Relaxed point defects in BaMg2As2O8 (R-3)

Each is one defect in a periodic cell, named by the atoms that it adds and removes. Nearby atoms may have rearranged, and its site needn't be the most stable one. Unless it was free, the lattice is the bulk crystal's, which may come from another functional.

One O vacancy (As14Ba7Mg14O55), relaxed in r2SCAN:
90
Lattice="-2.5022 -7.2232 7.8015 -7.5065 -1.4446 -7.8015 0 0 -23.4044" pbc="T T T"
O -5.849 -1.506 -28.546
O -6.634 -2.929 -26.198
O -4.245 -1.457 -26.145
As -5.041 -2.866 -25.6
O -5.131 -2.822 -23.937
Ba -7.512 -4.476 -23.399
O -2.515 -1.455 -22.932
As -2.503 -1.454 -21.269
O -8.397 -5.732 -20.731
O -5.853 -4.418 -20.723
O -3.265 -2.869 -20.708
O -5.904 -1.385 -20.692
O -0.882 -1.405 -20.744
Mg -7.505 -7.219 -19.621
Mg -5.025 -2.868 -19.638
Mg -7.515 -4.311 -19.464
Mg 0 0 -19.499
Mg -2.505 -4.325 -19.449
O -9.16 -7.17 -18.396
O -6.621 -5.822 -18.357
O -4.243 -4.346 -18.362
O -6.642 -2.825 -18.323
O -1.642 -2.818 -18.343
O -4.092 -1.49 -18.309
As -5.004 -5.77 -17.822
As -2.464 -1.424 -17.799
O -5.002 -5.775 -16.157
O -2.381 -1.368 -16.136
Ba -5.024 -2.864 -15.669
Ba -7.381 -7.156 -15.598
O -7.497 -4.322 -15.12
O -2.505 -4.317 -15.13
As 0 0 -13.638
As -7.504 -4.322 -13.457
As -2.51 -4.329 -13.467
O -5.851 -7.295 -12.93
O -3.278 -5.757 -12.943
O -8.261 -5.749 -12.922
O -5.889 -4.277 -12.912
O -3.354 -2.962 -12.906
O -5.774 -1.431 -12.916
O -0.749 -1.418 -12.891
Mg -5.009 -5.78 -11.82
Mg -2.473 -1.438 -11.837
Mg -7.522 -7.242 -11.662
Mg -4.995 -2.891 -11.647
O -4.224 -7.237 -10.595
O -6.661 -5.712 -10.556
O -6.745 -2.911 -10.553
O -4.144 -1.375 -10.56
O -9.246 -7.228 -10.522
O -4.122 -4.392 -10.542
O -1.746 -2.935 -10.507
As -2.504 -4.377 -9.997
As -7.515 -4.338 -10.02
As 0 0 -10.016
O -7.51 -4.333 -8.356
O -2.497 -4.477 -8.334
O 0 0 -8.349
Ba -2.47 -1.441 -7.867
Ba -5.125 -5.703 -7.796
O -7.521 -7.221 -7.319
O -4.989 -2.895 -7.329
As -7.518 -7.227 -5.655
As -4.996 -2.885 -5.666
O -5.904 -7.169 -5.12
O -8.364 -5.851 -5.111
O -3.356 -5.865 -5.089
O -5.77 -4.309 -5.128
O -3.39 -2.838 -5.105
O -0.854 -1.507 -5.114
Mg -2.511 -4.363 -4.036
Mg -7.503 -4.337 -4.018
Mg 0 0 -4.014
Mg -4.98 -5.783 -3.861
Mg -2.509 -1.451 -3.846
O -9.119 -7.275 -2.751
O -6.736 -5.802 -2.754
O -1.621 -2.947 -2.759
O -4.13 -7.282 -2.72
O -4.171 -4.244 -2.706
As -7.499 -7.228 -2.219
O -7.505 -7.227 -0.554
Ba -2.515 -4.363 -0.066
Ba 0 0 -0.04
O -4.999 -5.793 0.483
As -4.995 -5.787 2.146
O -5.764 -7.208 2.691
O -3.38 -5.73 2.687
O -4.153 -7.149 5.05
